Relaxed structures: AgAlCl4

In AgAlCl4, every Ag atom was replaced by Li or Cu. Each began in the structure of AgAlCl4, and the atoms and the lattice relaxed within its symmetry.

AgAlCl4 (I-4), relaxed in PBEsol (VASP):
{"group": "I-4", "cell": {"a": 5.716, "c": 10.201}, "sites": [["Ag", "2a", 0, 0, 0], ["Al", "2d", 0, 0.5, 0.75], ["Cl", "8g", 0.2031, 0.2638, 0.6312]]}

AgAlCl4 (I-4), relaxed in r2SCAN (VASP):
{"group": "I-4", "cell": {"a": 5.727, "c": 10.316}, "sites": [["Ag", "2a", 0, 0, 0], ["Al", "2d", 0, 0.5, 0.75], ["Cl", "8g", 0.1978, 0.2611, 0.6329]]}

AgAlCl4 (I-4), relaxed in SG4 (VASP):
{"group": "I-4", "cell": {"a": 6.089, "c": 10.079}, "sites": [["Ag", "2a", 0, 0, 0], ["Al", "2d", 0, 0.5, 0.75], ["Cl", "8g", 0.2044, 0.2909, 0.6301]]}

AgAlCl4 (I-4), relaxed in rVV10 (Quantum ESPRESSO) (doubtful: it relaxed to a cell whose proportions differ from the given one's by over 8%):
{"group": "I-4", "cell": {"a": 5.55, "c": 10.471}, "sites": [["Ag", "2a", 0, 0, 0], ["Al", "2d", 0, 0.5, 0.75], ["Cl", "8g", 0.1988, 0.2425, 0.6342]]}

LiAlCl4 (I-4), relaxed in HSE06 (VASP):
{"group": "I-4", "cell": {"a": 5.954, "c": 9.929}, "sites": [["Al", "2d", 0, 0.5, 0.75], ["Cl", "8g", 0.1975, 0.7225, 0.8723], ["Li", "2a", 0, 0, 0]]}

LiAlCl4 (I-4), relaxed in PBEsol (VASP):
{"group": "I-4", "cell": {"a": 5.754, "c": 9.843}, "sites": [["Al", "2d", 0, 0.5, 0.75], ["Cl", "8g", 0.2147, 0.722, 0.8733], ["Li", "2a", 0, 0, 0]]}

LiAlCl4 (I-4), relaxed in r2SCAN (VASP) (doubtful: it relaxed to a cell whose proportions differ from the given one's by over 8%):
{"group": "I-4", "cell": {"a": 5.602, "c": 10.1}, "sites": [["Al", "2d", 0, 0.5, 0.75], ["Cl", "8g", 0.2216, 0.7242, 0.871], ["Li", "2a", 0, 0, 0]]}

LiAlCl4 (I-4), relaxed in SG4 (VASP):
{"group": "I-4", "cell": {"a": 6.14, "c": 9.713}, "sites": [["Al", "2d", 0, 0.5, 0.75], ["Cl", "8g", 0.1878, 0.7203, 0.8745], ["Li", "2a", 0, 0, 0]]}

CuAlCl4 (I-4), relaxed in PBEsol (VASP) (doubtful: two programs disagree under PBEsol):
{"group": "I-4", "cell": {"a": 5.451, "c": 9.879}, "sites": [["Al", "2d", 0, 0.5, 0.75], ["Cl", "8g", 0.2296, 0.7329, 0.8731], ["Cu", "2a", 0, 0, 0]]}

CuAlCl4 (I-4), relaxed in r2SCAN (VASP) (doubtful: two programs disagree under PBEsol):
{"group": "I-4", "cell": {"a": 5.429, "c": 10.027}, "sites": [["Al", "2d", 0, 0.5, 0.75], ["Cl", "8g", 0.2299, 0.2681, 0.6284], ["Cu", "2a", 0, 0, 0]]}

CuAlCl4 (I-4), relaxed in SG4 (VASP):
{"group": "I-4", "cell": {"a": 5.701, "c": 9.778}, "sites": [["Al", "2d", 0, 0.5, 0.75], ["Cl", "8g", 0.2099, 0.7326, 0.8734], ["Cu", "2a", 0, 0, 0]]}

CuAlCl4 (I-4), relaxed in rVV10 (Quantum ESPRESSO) (doubtful: it relaxed to a cell whose proportions differ from the given one's by over 8%):
{"group": "I-4", "cell": {"a": 5.273, "c": 10.203}, "sites": [["Al", "2d", 0, 0.5, 0.75], ["Cl", "8g", 0.229, 0.2485, 0.6288], ["Cu", "2a", 0, 0, 0]]}
